Relaxed crystal structures

Mn2CoAl3 (P4/mmm), relaxed in r2SCAN:
{"group": "P4/mmm", "cell": {"a": 2.798, "c": 9.96}, "sites": [["Co", "1a", 0, 0, 0], ["Mn", "2g", 0, 0, 0.3206], ["Al", "2h", 0.5, 0.5, 0.1431], ["Al", "1d", 0.5, 0.5, 0.5]]}
